Relaxed surfaces of SnAs2Mg2Se (I-4m2)

Miller indices refer to the conventional cell with roughly a = 4.2 Å, c = 18.3 Å. A slab's termination, or an adsorbate's site, needn't be the most stable one. Unless it was free, the lattice is the bulk crystal's, which may come from another functional.

A (116) slab (10 As, 10 Mg, 5 Se and 5 Sn atoms), relaxed in r2SCAN:
30
Lattice="5.9835 0 0 0 12.7747 0 0 0 22.9042" pbc="T T F"
As 1.536 4.402 6.897
As 1.269 0.25 7.021
Se 1.552 8.663 7.08
Mg 2.814 6.533 7.576
Mg 2.607 10.879 7.578
Sn 2.668 2.334 7.704
Mg 0.223 4.45 9.193
Mg 0.115 8.678 9.183
Se 4.664 6.537 9.308
As 4.545 10.784 9.271
Sn 0.056 0.161 9.361
As 4.615 2.368 9.408
Mg 3.103 6.529 11.378
As 1.57 8.669 11.37
As 1.57 0.229 11.534
Mg 3.103 2.369 11.526
Se 1.562 4.449 11.452
Sn 3.065 10.836 11.452
As 4.615 6.529 13.496
Sn 0.056 8.736 13.543
Se 4.664 2.361 13.596
As 4.545 10.889 13.633
Mg 0.115 0.219 13.721
Mg 0.223 4.447 13.711
Sn 2.668 6.563 15.201
Mg 2.814 2.364 15.329
Mg 2.607 10.793 15.327
Se 1.552 0.234 15.824
As 1.269 8.648 15.883
As 1.536 4.495 16.008

A (101) slab (8 As, 8 Mg, 4 Se and 4 Sn atoms), relaxed in r2SCAN with the first 10 atoms held:
24
Lattice="4.231 0 0 -2.1155 9.3335 0 0 0 29.7909" pbc="T T F"
As 2.115 6.372 11.62
Mg 2.115 1.542 12.668
Se 0 2.989 13.005
Sn 2.115 7.416 14.035
As 0 8.939 14.389
Mg 0 3.956 15.402
As 2.115 5.413 15.741
Mg 2.115 0.583 16.789
Se 0 2.03 17.125
Sn 2.115 6.457 18.156
As 2.115 7.654 7.351
Mg 0 6.328 7.707
Se 0 3.963 8.809
Mg 2.115 2.583 8.878
Sn 2.115 8.324 9.808
As 2.115 0.503 10.301
Mg 0 4.927 11.322
As 0 7.976 18.615
Mg 0 2.799 19.62
As 2.115 4.356 19.758
Mg 0 9.008 21.087
Se 0 1.022 21.405
Sn 2.115 5.876 21.817
As 0 6.878 22.936

A (100) slab (10 As, 10 Mg, 5 Se and 5 Sn atoms), relaxed in r2SCAN:
30
Lattice="4.231 0 0 0 18.1812 0 0 0 22.7819" pbc="T T F"
As 2.115 1.486 6.84
As 2.115 7.694 6.959
Se 2.115 13.677 7.002
Mg 0 12.385 7.425
Sn 0 0.19 7.604
Mg 0 6.416 7.654
Mg 2.115 2.952 9.162
Sn 2.115 8.973 9.186
As 0 10.57 9.24
Mg 2.115 14.947 9.197
Se 0 4.4 9.262
As 0 16.493 9.33
As 2.115 1.523 11.391
Mg 0 5.958 11.391
As 2.115 7.49 11.391
Mg 0 12.021 11.391
Se 2.115 13.577 11.391
Sn 0 18.125 11.391
Se 0 4.4 13.52
As 0 10.57 13.542
As 0 16.493 13.452
Mg 2.115 2.952 13.62
Sn 2.115 8.973 13.596
Mg 2.115 14.947 13.585
Mg 0 6.416 15.127
Sn 0 0.19 15.178
Mg 0 12.385 15.357
As 2.115 7.694 15.823
Se 2.115 13.677 15.78
As 2.115 1.486 15.942

A (105) slab (20 As, 20 Mg, 10 Se and 10 Sn atoms), relaxed in r2SCAN with the first 24 atoms held:
60
Lattice="8.4619 0 0 -2.1155 13.9471 0 0 0 28.1086" pbc="T T F"
Mg 0 3.931 11.734
Mg 4.231 3.931 11.734
Se 0 1.358 11.986
Se 4.231 1.358 11.986
Sn 2.115 7.53 12.675
Sn 6.346 7.53 12.675
As 2.115 4.906 12.868
As 6.346 4.906 12.868
Mg 0 11.128 13.617
Mg 4.231 11.128 13.617
As 0 8.549 13.861
As 4.231 8.549 13.861
Mg 0 0.722 14.492
Mg 4.231 0.722 14.492
Se 2.115 12.097 14.744
Se 6.346 12.097 14.744
Sn 2.115 4.321 15.433
Sn 6.346 4.321 15.433
As 2.115 1.697 15.626
As 6.346 1.697 15.626
Mg 0 7.919 16.375
Mg 4.231 7.919 16.375
As 0 5.34 16.619
As 4.231 5.34 16.619
Sn 6.027 13.871 6.886
As -1.367 11.27 7.327
As 0.816 12.392 7.451
As 5.948 0.769 8.096
As 1.916 0.515 8.327
Mg 2.56 2.973 8.489
Mg 6.594 3.12 8.536
Se 0.318 4.371 9.108
Se 4.456 4.533 9.155
Mg 0.059 6.902 9.475
Mg 4.223 7.048 9.523
Sn 6.41 10.887 9.848
Sn 1.966 11.037 9.753
As 6.402 8.17 10.106
As 2.089 8.286 10.069
Mg 6.367 0.427 10.637
Mg 2.09 0.364 10.927
As 4.208 11.771 11.021
As -0.045 11.766 11.231
Mg 2.127 11.427 17.171
Mg 6.335 11.422 17.396
Se 2.118 8.741 17.569
Se 6.344 8.742 17.561
Sn 2.038 0.885 18.162
Sn 6.415 0.881 18.161
Mg 2.194 6.352 18.344
Mg 6.257 6.357 18.355
As 0.079 12.258 18.454
As 4.15 12.258 18.49
As 4.226 1.475 19.544
Mg -0.001 4.09 19.467
As -0.004 1.556 19.638
Mg 4.228 4.026 19.959
Sn 2.1 12.712 20.35
Se 2.075 5.215 20.474
Se 6.384 5.21 20.477
